Relaxed structures: F-43m InSb(100) on Pnma Ca2Ge(100)

4 cells of InSb(100) on 2 of Ca2Ge(100), with [01-1] along [001]; the film is strained by +4.5% and −2.5% in the plane and −1.1% along its normal. The learned potential PET-MAD placed the film on the substrate, for up to three pairs of terminations. DFT then relaxed up to 6 Å on each side of the interface, with the rest of the substrate held and the rest of the film rigid, and the same atoms of each slab alone.

The interface (48 Ca, 24 Ge, 28 In and 28 Sb atoms), relaxed in r2SCAN+rVV10:
128
Lattice="0 8.9986 0 -9.6456 0 0 0 0 60.48" pbc="T T F"
Ca -8.441 7.314 7.79
Ca -3.619 7.314 7.79
Ca -8.445 3.648 8.263
Ca -3.622 3.648 8.263
Ge -6.031 5.561 8.885
Ge -1.208 5.561 8.885
Ge -8.44 0.964 9.357
Ge -3.617 0.964 9.357
Ca -6.027 8.479 9.983
Ca -1.205 8.479 9.983
Ca -6.025 2.901 10.869
Ca -1.202 2.901 10.869
Ca -8.438 6.122 11.236
Ca -3.615 6.122 11.236
Ca -8.441 0.69 12.324
Ca -3.618 0.69 12.324
Ge -8.44 3.572 13.03
Ge -3.617 3.572 13.03
Ge -6.029 8.071 12.977
Ge -1.206 8.071 12.977
Ca -6.029 5.186 13.732
Ca -1.206 5.186 13.732
Ca -6.029 1.605 14.767
Ca -1.206 1.605 14.767
Ca -8.44 7.394 15.048
Ca -3.617 7.394 15.048
Ca -8.44 3.813 16.082
Ca -3.617 3.813 16.082
Ge -8.44 0.927 16.838
Ge -3.617 0.927 16.838
Ge -6.029 5.427 16.785
Ge -1.206 5.427 16.785
Ca -6.029 8.312 17.54
Ca -1.206 8.312 17.54
Ca -6.029 2.895 18.575
Ca -1.206 2.895 18.575
Ca -8.44 6.104 18.856
Ca -3.617 6.104 18.856
Ca -8.44 0.687 19.89
Ca -3.617 0.687 19.89
Ge -8.44 3.572 20.645
Ge -3.617 3.572 20.645
Ge -6.029 8.071 20.592
Ge -1.206 8.071 20.592
Ca -6.029 5.186 21.348
Ca -1.206 5.186 21.348
Ca -6.029 1.605 22.382
Ca -1.206 1.605 22.382
Ca -8.44 7.394 22.663
Ca -3.617 7.394 22.663
Ca -8.44 3.813 23.698
Ca -3.617 3.813 23.698
Ge -8.441 0.969 24.383
Ge -6.029 5.427 24.4
Ge -1.206 5.427 24.4
Ge -3.618 0.88 24.549
Ca -6.069 8.296 25.103
Ca -1.168 8.296 25.102
Ca -6.01 2.962 26.215
Ca -1.227 2.962 26.216
Ca -3.617 6.162 26.475
Ca -8.443 5.992 26.702
Ca -8.442 0.671 27.318
Ca -3.621 0.688 27.749
Ge -3.619 3.701 27.802
Ge -6.185 7.89 28.092
Ge -1.057 7.891 28.091
Ge -8.444 3.393 28.587
Ca -5.878 5.09 29.484
Ca -1.364 5.091 29.485
Sb -8.445 7.596 29.772
Ca -6.324 1.238 30.108
Ca -0.919 1.239 30.107
Sb -3.622 2.75 30.3
In -3.623 8.007 30.525
In -8.445 3.43 31.408
In -3.623 5.247 31.789
In -8.446 0.48 32.366
Sb -6.165 4.534 32.979
Sb -1.081 4.534 32.979
Sb -5.739 8.955 32.993
Sb -1.507 8.955 32.992
In -5.998 2.246 34.674
In -1.25 2.246 34.674
In -6.083 6.762 34.717
In -1.165 6.762 34.717
Sb -8.447 2.274 36.249
Sb -3.624 2.274 36.249
Sb -8.447 6.774 36.249
Sb -3.624 6.774 36.249
In -8.447 0.024 37.935
In -3.624 0.024 37.935
In -8.447 4.524 37.935
In -3.624 4.524 37.935
Sb -6.035 0.024 39.478
Sb -1.213 0.024 39.478
Sb -6.035 4.524 39.478
Sb -1.213 4.524 39.478
In -6.035 2.274 41.165
In -1.213 2.274 41.165
In -6.035 6.773 41.165
In -1.213 6.773 41.165
Sb -8.447 2.274 42.707
Sb -3.624 2.274 42.707
Sb -8.447 6.774 42.707
Sb -3.624 6.774 42.707
In -8.447 0.024 44.394
In -3.624 0.024 44.394
In -8.447 4.524 44.394
In -3.624 4.524 44.394
Sb -6.035 0.024 45.937
Sb -1.213 0.024 45.937
Sb -6.035 4.524 45.937
Sb -1.213 4.524 45.937
In -1.215 2.248 47.624
In -6.034 2.298 47.604
In -6.038 6.747 47.624
In -1.211 6.797 47.604
Sb -8.431 2.329 49.178
Sb -3.638 2.332 49.182
Sb -8.461 6.831 49.182
Sb -3.609 6.828 49.178
In -7.812 0.091 50.743
In -4.272 0.088 50.733
In -9.095 4.588 50.733
In -2.989 4.59 50.743
Sb -1.214 4.215 52.79
Sb -6.037 8.714 52.79

The strained slab of F-43m InSb(100) alone (28 In and 28 Sb atoms), relaxed in r2SCAN+rVV10:
56
Lattice="0 8.9986 0 -9.6456 0 0 0 0 35.84" pbc="T T F"
Sb -5.461 0.851 6.788
Sb -5.541 3.741 6.772
In -8.775 8.631 7.054
In -8.839 2.729 7.892
In -3.71 5.322 8.218
In -3.7 8.22 8.281
Sb -1.194 4.569 9.227
Sb -6.668 0.141 9.311
Sb -1.232 0.052 9.327
Sb -6.72 4.447 9.309
In -6.004 6.797 10.898
In -6.017 2.321 11.02
In -1.264 2.337 10.986
In -1.175 6.792 10.992
Sb -8.453 2.267 12.543
Sb -3.63 2.267 12.543
Sb -8.453 6.766 12.543
Sb -3.63 6.766 12.543
In -8.453 0.017 14.229
In -3.63 0.017 14.229
In -8.453 4.516 14.229
In -3.63 4.516 14.229
Sb -6.042 0.017 15.772
Sb -1.219 0.017 15.772
Sb -6.042 4.517 15.772
Sb -1.219 4.517 15.772
In -6.042 2.267 17.459
In -1.219 2.267 17.459
In -6.042 6.766 17.459
In -1.219 6.766 17.459
Sb -8.453 2.267 19.001
Sb -3.63 2.267 19.001
Sb -8.453 6.766 19.001
Sb -3.63 6.766 19.001
In -8.453 0.017 20.688
In -3.63 0.017 20.688
In -8.453 4.516 20.688
In -3.63 4.516 20.688
Sb -6.042 0.017 22.231
Sb -1.219 0.017 22.231
Sb -6.042 4.517 22.231
Sb -1.219 4.517 22.231
In -1.221 2.24 23.918
In -6.04 2.291 23.897
In -6.044 6.74 23.918
In -1.217 6.79 23.897
Sb -8.438 2.322 25.472
Sb -3.644 2.325 25.475
Sb -8.467 6.824 25.475
Sb -3.615 6.821 25.472
In -7.818 0.084 27.037
In -4.278 0.081 27.026
In -9.101 4.581 27.026
In -2.996 4.583 27.037
Sb -1.22 4.207 29.084
Sb -6.043 8.707 29.084

The interface (48 Ca, 24 Ge, 28 In and 28 Sb atoms), relaxed in r2SCAN+rVV10:
128
Lattice="0 8.9986 0 -9.6456 0 0 0 0 57.6" pbc="T T F"
Ca -8.441 7.314 6.986
Ca -3.619 7.314 6.986
Ca -8.445 3.648 7.459
Ca -3.622 3.648 7.459
Ge -6.031 5.561 8.081
Ge -1.208 5.561 8.081
Ge -8.44 0.964 8.553
Ge -3.617 0.964 8.553
Ca -6.027 8.479 9.18
Ca -1.205 8.479 9.18
Ca -6.025 2.901 10.066
Ca -1.202 2.901 10.066
Ca -8.438 6.122 10.432
Ca -3.615 6.122 10.432
Ca -8.441 0.69 11.52
Ca -3.618 0.69 11.52
Ge -8.44 3.572 12.226
Ge -3.617 3.572 12.226
Ge -6.029 8.071 12.173
Ge -1.206 8.071 12.173
Ca -6.029 5.186 12.929
Ca -1.206 5.186 12.929
Ca -6.029 1.605 13.963
Ca -1.206 1.605 13.963
Ca -8.44 7.394 14.244
Ca -3.617 7.394 14.244
Ca -8.44 3.813 15.279
Ca -3.617 3.813 15.279
Ge -8.44 0.927 16.034
Ge -3.617 0.927 16.034
Ge -6.029 5.427 15.981
Ge -1.206 5.427 15.981
Ca -6.029 8.312 16.736
Ca -1.206 8.312 16.736
Ca -6.029 2.895 17.771
Ca -1.206 2.895 17.771
Ca -8.44 6.104 18.052
Ca -3.617 6.104 18.052
Ca -8.44 0.687 19.086
Ca -3.617 0.687 19.086
Ge -8.44 3.572 19.842
Ge -3.617 3.572 19.842
Ge -6.029 8.071 19.788
Ge -1.206 8.071 19.788
Ca -6.029 5.186 20.544
Ca -1.206 5.186 20.544
Ca -6.029 1.605 21.578
Ca -1.206 1.605 21.578
Ca -8.44 7.394 21.86
Ca -3.617 7.394 21.86
Ca -8.44 3.813 22.894
Ca -3.617 3.813 22.894
Ge -8.44 0.927 23.409
Ge -6.029 5.427 23.596
Ge -1.206 5.427 23.596
Ge -3.617 0.978 23.779
Ca -6.024 8.31 24.221
Ca -1.207 8.312 24.222
Ca -5.952 2.967 25.464
Ca -1.27 2.959 25.461
Ca -8.436 6.079 25.776
Ca -3.606 6.063 25.827
Ca -8.433 0.695 26.349
Ca -3.615 0.446 26.971
Ge -6.2 7.984 27.131
Ge -1.027 7.995 27.133
Ge -8.43 3.489 27.402
Ge -3.606 3.454 27.633
Ca -6.159 5.366 28.729
Ca -1.043 5.368 28.722
Ca -6.36 1.679 29.062
Ca -0.858 1.666 29.054
In -8.416 8.026 29.074
In -3.592 3.548 30.291
Sb -5.894 8.032 30.902
Sb -1.257 8.017 30.91
Sb -6.17 3.644 31.441
Sb -1.002 3.639 31.428
In -5.986 1.141 32.873
In -1.148 1.141 32.87
In -5.969 6.068 32.948
In -1.16 6.054 32.956
Sb -8.39 1.303 34.439
Sb -3.566 1.304 34.424
Sb -3.567 5.847 34.473
Sb -8.386 5.856 34.465
In -8.392 3.579 36.146
In -3.57 3.579 36.146
In -8.392 8.078 36.146
In -3.57 8.078 36.146
Sb -5.981 3.579 37.689
Sb -1.158 3.579 37.689
Sb -5.981 8.078 37.689
Sb -1.158 8.078 37.689
In -5.981 1.329 39.376
In -1.158 1.329 39.376
In -5.981 5.829 39.376
In -1.158 5.829 39.376
Sb -8.392 1.329 40.918
Sb -3.57 1.329 40.918
Sb -8.392 5.829 40.918
Sb -3.57 5.829 40.918
In -8.392 3.579 42.605
In -3.57 3.579 42.605
In -8.392 8.078 42.605
In -3.57 8.078 42.605
Sb -5.981 3.579 44.147
Sb -1.158 3.579 44.147
Sb -5.981 8.078 44.147
Sb -1.158 8.078 44.147
In -5.981 1.329 45.834
In -1.158 1.329 45.834
In -5.981 5.829 45.834
In -1.158 5.829 45.834
Sb -8.375 1.333 47.355
Sb -3.587 1.331 47.354
Sb -8.41 5.831 47.354
Sb -3.552 5.833 47.355
In -8.396 3.583 49.071
In -3.567 3.582 49.07
In -8.389 8.081 49.07
In -3.573 8.082 49.071
In -5.975 1.34 50.704
Sb -1.159 3.16 50.682
Sb -5.981 4.019 50.671
In -1.153 5.839 50.704
Sb -5.981 7.659 50.682
Sb -1.158 8.519 50.671

The strained slab of F-43m InSb(100) alone (28 In and 28 Sb atoms), relaxed in r2SCAN+rVV10:
56
Lattice="0 8.9986 0 -9.6456 0 0 0 0 33.6" pbc="T T F"
In -3.557 3.617 6.946
In -8.38 8.116 6.947
Sb -6.274 3.617 6.962
Sb -0.841 3.617 6.963
Sb -5.663 8.116 6.964
Sb -1.452 8.116 6.963
In -5.971 1.368 8.745
In -1.148 1.367 8.745
In -5.971 5.866 8.745
In -1.148 5.867 8.745
Sb -8.383 1.364 10.321
Sb -3.56 1.37 10.321
Sb -8.383 5.87 10.322
Sb -3.56 5.863 10.322
In -8.387 3.617 12.014
In -3.565 3.617 12.014
In -8.387 8.116 12.014
In -3.565 8.116 12.014
Sb -5.976 3.617 13.556
Sb -1.153 3.617 13.556
Sb -5.976 8.116 13.556
Sb -1.153 8.116 13.556
In -5.976 1.367 15.243
In -1.153 1.367 15.243
In -5.976 5.866 15.243
In -1.153 5.866 15.243
Sb -8.387 1.367 16.786
Sb -3.564 1.367 16.786
Sb -8.387 5.867 16.786
Sb -3.564 5.867 16.786
In -8.387 3.617 18.473
In -3.565 3.617 18.473
In -8.387 8.116 18.473
In -3.565 8.116 18.473
Sb -5.976 3.617 20.015
Sb -1.153 3.617 20.015
Sb -5.976 8.116 20.015
Sb -1.153 8.116 20.015
In -5.976 1.367 21.702
In -1.153 1.367 21.702
In -5.976 5.866 21.702
In -1.153 5.866 21.702
Sb -8.37 1.371 23.223
Sb -3.582 1.369 23.221
Sb -8.405 5.869 23.221
Sb -3.547 5.87 23.223
In -8.391 3.621 24.939
In -3.561 3.62 24.938
In -8.384 8.119 24.938
In -3.568 8.12 24.939
Sb -1.153 3.197 26.549
Sb -5.975 4.057 26.538
Sb -5.976 7.697 26.549
Sb -1.153 8.556 26.538
In -5.97 1.378 26.572
In -1.147 5.877 26.572
